Relaxed structures: Pnma LaYO3(100) on Fm-3m GeTe(110)

1 cell of LaYO3(100) on 2 of GeTe(110), with [001] along [001]; the film is strained by +1.3% and −0.9% in the plane and −0.1% along its normal. The learned potential PET-MAD placed the film on the substrate, for up to three pairs of terminations. DFT then relaxed up to 6 Å on each side of the interface, with the rest of the substrate held and the rest of the film rigid, and the same atoms of each slab alone.

The interface (22 Ge, 12 La, 36 O, 22 Te and 12 Y atoms), relaxed in r2SCAN+rVV10:
104
Lattice="0 5.9447 0 -8.4071 0 0 0 0 53.76" pbc="T T F"
Te -8.405 2.885 6.971
Te -4.201 2.885 6.971
Ge -8.404 0.172 7.264
Ge -4.2 0.172 7.264
Ge -6.302 3.04 8.858
Ge -2.098 3.04 8.858
Te -6.303 5.878 9.101
Te -2.099 5.878 9.101
Te -4.204 2.919 11.302
Te 0 2.919 11.302
Ge -8.405 0.193 11.384
Ge -4.202 0.193 11.384
Te -6.305 0 13.337
Te -2.102 0 13.337
Ge -6.305 2.972 13.337
Ge -2.102 2.972 13.337
Ge -4.204 0 15.439
Ge 0 0 15.439
Te -4.204 2.972 15.439
Te 0 2.972 15.439
Te -6.305 0 17.541
Te -2.102 0 17.541
Ge -6.305 2.972 17.541
Ge -2.102 2.972 17.541
Ge -4.204 0 19.643
Ge 0 0 19.643
Te -4.204 2.972 19.643
Te 0 2.972 19.643
Te -6.305 0 21.744
Te -2.102 0 21.744
Ge -6.305 2.972 21.744
Ge -2.102 2.972 21.744
Te -4.188 2.931 23.844
Ge -8.197 0.102 23.878
Ge -4.094 0.116 23.851
Te -8.394 2.943 23.885
Ge -2.044 3.042 25.906
Te -2.105 5.906 25.926
Ge -6.311 3.073 25.99
Te -6.257 5.907 25.957
Ge -8.192 0.122 28.042
Te -8.343 2.94 27.998
Ge -3.733 0.04 28.128
Te -4.178 2.913 28.115
O -2.787 0.081 29.799
O -7.585 0.138 29.868
La -5.353 1.025 30.697
Y -7.476 4.074 30.866
Y -3.157 4.067 30.869
O -1.127 3.35 31.123
La -1.098 1.093 31.192
O -5.317 4.729 31.251
O -6.878 2.236 32.002
O -3.789 2.221 32.016
O -7.944 5.211 32.695
O -2.736 5.187 32.726
O -1.119 1.762 33.568
La -5.309 3.957 33.583
Y -7.421 1.066 33.914
Y -3.225 1.065 33.909
La -1.125 4.086 34.07
O -5.325 0.302 34.215
O -3.805 2.894 35.05
O -6.836 2.885 35.051
O -8 5.868 35.733
O -2.626 5.853 35.726
O -1.114 3.256 36.541
La -5.318 1.153 36.61
Y -7.417 4.037 36.907
Y -3.215 4.038 36.908
La -1.108 0.976 37.204
O -5.317 4.819 37.276
O -6.831 2.205 38.08
O -3.793 2.216 38.085
O -8.005 5.193 38.761
O -2.633 5.176 38.771
O -1.111 1.844 39.574
La -5.312 3.947 39.647
Y -7.417 1.064 39.941
Y -3.214 1.063 39.942
La -1.115 4.127 40.238
O -5.316 0.281 40.312
O -6.836 2.885 41.12
O -3.805 2.894 41.119
O -8 5.868 41.802
O -2.626 5.853 41.795
La -5.327 1.144 42.641
O -1.116 3.302 42.708
Y -7.41 4.07 43.001
Y -3.23 4.07 43.002
La -1.114 0.94 43.317
O -5.321 4.83 43.41
O -6.9 2.15 44.066
O -3.756 2.157 44.07
O -8.032 5.324 44.804
O -2.61 5.325 44.802
O -1.116 1.717 45.734
Y -7.321 1.248 45.95
Y -3.32 1.247 45.946
La -5.317 4.13 45.868
La -1.116 3.978 46.148
O -5.319 0.397 46.376
O -7.281 3.268 46.806
O -3.352 3.269 46.806

The strained slab of Pnma LaYO3(100) alone (12 La, 36 O and 12 Y atoms), relaxed in r2SCAN+rVV10:
60
Lattice="0 5.9447 0 -8.4071 0 0 0 0 30.24" pbc="T T F"
O -7.571 0.292 6.749
O -3.063 0.292 6.75
O -1.114 3.378 7.162
La -5.317 1.008 7.411
Y -7.525 4.22 7.589
Y -3.11 4.22 7.59
La -1.114 1.154 7.7
O -5.317 4.673 7.77
O -6.825 2.359 8.744
O -3.811 2.359 8.745
O -7.942 5.142 9.467
O -2.695 5.143 9.466
O -1.115 1.861 10.154
La -5.318 3.924 10.226
Y -7.432 1.103 10.547
Y -3.203 1.103 10.55
O -5.317 0.335 10.806
La -1.116 4.124 10.9
O -6.835 2.89 11.747
O -3.803 2.898 11.746
O -7.999 5.873 12.429
O -2.625 5.857 12.422
O -1.112 3.26 13.237
La -5.317 1.158 13.306
Y -7.416 4.042 13.603
Y -3.214 4.042 13.604
La -1.107 0.981 13.9
O -5.316 4.823 13.972
O -6.83 2.209 14.776
O -3.792 2.22 14.781
O -8.003 5.197 15.457
O -2.632 5.18 15.467
O -1.11 1.849 16.27
La -5.311 3.951 16.343
Y -7.416 1.068 16.637
Y -3.212 1.068 16.638
La -1.114 4.132 16.934
O -5.314 0.285 17.008
O -6.835 2.89 17.816
O -3.803 2.898 17.815
O -7.999 5.873 18.498
O -2.625 5.857 18.491
La -5.325 1.149 19.337
O -1.115 3.307 19.404
Y -7.409 4.074 19.697
Y -3.229 4.074 19.698
La -1.113 0.944 20.013
O -5.32 4.834 20.106
O -6.899 2.155 20.762
O -3.755 2.162 20.766
O -8.031 5.328 21.5
O -2.609 5.329 21.498
O -1.115 1.721 22.43
Y -7.32 1.252 22.646
Y -3.318 1.252 22.642
La -5.316 4.135 22.564
La -1.115 3.982 22.844
O -5.318 0.402 23.072
O -7.28 3.272 23.502
O -3.351 3.274 23.502
